Relaxed structures: β-In0.25Ga1.75O3/β-AlIn0.5Ga0.5O3 on β-Al0.5In0.5GaO3(−201)

Each layer is strained to the substrate's lattice, and an alloy is one ordered cell. In a superlattice, the layers' middles were held while the interfaces relaxed.

Bulk beta-In0.25Ga1.75O3, strained in its (-201) plane (In0.25Ga1.75O3), relaxed in r2SCAN:
{"group": "Pm", "cell": {"a": 5.864, "b": 3.1, "c": 12.425, "beta": 102.55}, "sites": [["Ga", "1a", 0.1994, 0, 0.9078], ["Ga", "1a", 0.3237, 0, 0.6632], ["Ga", "1a", 0.7849, 0, 0.0827], ["Ga", "1b", 0.2125, 0.5, 0.4181], ["Ga", "1b", 0.2981, 0.5, 0.1508], ["Ga", "1b", 0.684, 0.5, 0.8416], ["Ga", "1b", 0.8097, 0.5, 0.6014], ["In", "1a", 0.6815, 0, 0.342], ["O", "1a", 0.0968, 0, 0.1529], ["O", "1a", 0.2705, 0, 0.5014], ["O", "1a", 0.436, 0, 0.8274], ["O", "1a", 0.5473, 0, 0.1619], ["O", "1a", 0.7607, 0, 0.519], ["O", "1a", 0.8883, 0, 0.8359], ["O", "1b", 0.1221, 0.5, 0.6673], ["O", "1b", 0.247, 0.5, 0.9905], ["O", "1b", 0.4139, 0.5, 0.3208], ["O", "1b", 0.5692, 0.5, 0.6784], ["O", "1b", 0.7383, 0.5, 0.0001], ["O", "1b", 0.9162, 0.5, 0.3367]]}

Bulk beta-AlIn0.5Ga0.5O3, strained in its (-201) plane (AlIn0.5Ga0.5O3), relaxed in r2SCAN:
{"group": "P2/m", "cell": {"a": 5.827, "b": 3.1, "c": 12.36, "beta": 102.02}, "sites": [["Al", "2m", 0.2115, 0, 0.9181], ["Al", "2n", 0.2922, 0.5, 0.1433], ["Ga", "2n", 0.1963, 0.5, 0.4042], ["In", "2m", 0.3365, 0, 0.6675], ["O", "2m", 0.0958, 0, 0.1442], ["O", "2m", 0.2574, 0, 0.4869], ["O", "2m", 0.4555, 0, 0.8471], ["O", "2n", 0.1022, 0.5, 0.6722], ["O", "2n", 0.2506, 0.5, 0.991], ["O", "2n", 0.3962, 0.5, 0.3053]]}

A superlattice of the two layers (12 Al, 27 Ga, 9 In and 72 O atoms), relaxed in r2SCAN:
120
Lattice="15.1189 0 0 0 3.1 0 5.8844 0 28.0904" pbc="T T T"
Ga 2.252 1.55 0.028
Al 12.794 1.55 0.041
O 13.512 0 0.946
O 11.084 1.55 0.962
O 3.238 0 1.113
O 5.934 1.55 1.119
O 0.737 1.55 1.249
O 8.532 0 1.255
Ga 7.625 1.55 1.748
Al 15.125 0 1.757
Ga 11.109 1.55 2.82
Al 3.44 0 2.92
O 10.274 0 3.383
O 2.693 1.55 3.395
O 15.46 0 3.547
O 12.79 1.55 3.505
O 7.401 1.55 3.615
O 5.012 0 3.77
Al 1.313 1.55 4.633
In 8.522 0 4.652
In 13.576 0 4.65
Al 5.698 1.55 4.674
O 1.994 0 5.557
O 14.753 1.55 5.658
O 6.647 0 5.772
O 9.303 1.55 5.788
O 4.304 1.55 5.911
O 11.853 0 5.981
Al 3.575 0 6.408
Ga 10.968 1.55 6.467
Ga 14.65 1.55 7.511
Al 6.924 0 7.57
O 13.765 0 7.997
O 6.195 1.55 8.068
O 3.852 0 8.207
O 16.315 1.55 8.19
O 10.865 1.55 8.32
O 8.505 0 8.422
In 1.977 0 9.326
In 12.026 0 9.296
Al 4.801 1.55 9.275
Al 9.186 1.55 9.345
O 5.479 0 10.199
O 3.133 1.55 10.312
O 10.146 0 10.416
O 12.794 1.55 10.45
O 15.35 0 10.629
O 7.8 1.55 10.569
Al 7.052 0 11.036
Ga 14.467 1.55 11.114
Al 10.46 0 12.196
Ga 3.037 1.55 12.162
O 17.268 0 12.644
O 9.743 1.55 12.704
O 7.291 0 12.835
O 4.694 1.55 12.849
O 14.39 1.55 12.967
O 12.03 0 13.051
Ga 8.251 1.55 13.904
In 5.437 0 14.015
In 15.55 0 13.967
Al 12.705 1.55 13.968
O 8.884 0 14.932
O 13.641 0 15.027
O 6.557 1.55 15.022
O 16.308 1.55 15.125
O 11.351 1.55 15.231
O 3.718 0 15.303
Ga 10.516 0 15.777
Ga 17.976 1.55 15.811
Ga 13.909 0 16.879
Ga 6.635 1.55 16.875
O 5.745 0 17.343
O 13.091 1.55 17.466
O 10.634 0 17.651
O 15.578 0 17.69
O 8.249 1.55 17.707
O 18.021 1.55 17.655
In 4.044 0 18.67
Ga 8.92 0 18.689
Ga 11.608 1.55 18.686
Ga 16.256 1.55 18.682
O 12.278 0 19.7
O 17.231 0 19.734
O 9.882 1.55 19.682
O 4.822 1.55 19.824
O 7.399 0 19.942
O 14.788 1.55 19.934
Ga 13.95 0 20.487
Ga 6.521 1.55 20.452
Ga 10.099 1.55 21.537
Ga 17.42 0 21.596
O 9.259 0 22.082
O 16.586 1.55 22.154
O 6.435 1.55 22.316
O 14.126 0 22.357
O 19.082 0 22.404
O 11.728 1.55 22.387
In 7.54 0 23.387
Ga 12.4 0 23.374
Ga 15.123 1.55 23.407
Ga 19.77 1.55 23.37
O 15.796 0 24.418
O 13.389 1.55 24.39
O 5.615 0 24.451
O 8.33 1.55 24.525
O 18.289 1.55 24.633
O 10.904 0 24.654
Ga 17.474 0 25.223
Ga 10.022 1.55 25.164
Ga 13.61 1.55 26.249
Ga 5.776 0 26.329
O 12.769 0 26.796
O 20.045 1.55 26.868
O 9.918 1.55 27.027
O 7.445 0 27.141
O 17.696 0 27.091
O 15.253 1.55 27.087
In 11.024 0 28.074
Ga 15.952 0 28.055
